Relaxed point defects in YGa2Pd3 (P6/mmm)

Each is one defect in a periodic cell, named by the atoms that it adds and removes. Nearby atoms may have rearranged, and its site needn't be the most stable one. Unless it was free, the lattice is the bulk crystal's, which may come from another functional.

One Ga vacancy (Ga17Pd27Y9), relaxed in r2SCAN:
53
Lattice="-8.2989 -4.7914 0 8.2989 -4.7914 0 0 0 11.8718" pbc="T T T"
Y 0 -9.297 0
Y -2.519 -4.934 0
Y 2.519 -4.934 0
Ga -5.386 -3.279 0
Ga 5.386 -3.279 0
Ga 0 -3.025 0
Ga -2.766 -1.597 0
Ga 2.766 -1.597 0
Pd -1.36 -7.174 1.802
Pd 1.36 -7.174 1.802
Pd 0 -4.818 1.802
Pd -4.144 -7.175 2.02
Pd 4.144 -7.175 2.02
Pd -5.545 -4.793 2.02
Pd 5.545 -4.793 2.02
Pd -1.391 -2.406 2.02
Pd 1.391 -2.406 2.02
Ga -2.652 -7.919 3.923
Ga 2.652 -7.919 3.923
Ga 0 -6.389 3.853
Y -2.83 -4.755 3.939
Y 2.83 -4.755 3.939
Ga 0 -3.327 3.923
Y 0 -0.073 3.939
Ga -2.766 -1.597 3.989
Ga 2.766 -1.597 3.989
Pd -4.124 -7.18 5.936
Pd -1.359 -7.173 5.936
Pd 1.359 -7.173 5.936
Pd 4.124 -7.18 5.936
Pd -5.551 -4.773 5.936
Pd 0 -4.82 5.936
Pd 5.551 -4.773 5.936
Pd -1.376 -2.421 5.936
Pd 1.376 -2.421 5.936
Ga -2.652 -7.919 7.949
Ga 2.652 -7.919 7.949
Y -2.83 -4.755 7.933
Y 2.83 -4.755 7.933
Ga 0 -3.327 7.949
Ga -2.766 -1.597 7.883
Ga 2.766 -1.597 7.883
Y 0 -0.073 7.933
Ga 0 -6.389 8.019
Pd -4.144 -7.175 9.852
Pd 4.144 -7.175 9.852
Pd -5.545 -4.793 9.852
Pd 5.545 -4.793 9.852
Pd -1.391 -2.406 9.852
Pd 1.391 -2.406 9.852
Pd -1.36 -7.174 10.07
Pd 1.36 -7.174 10.07
Pd 0 -4.818 10.07
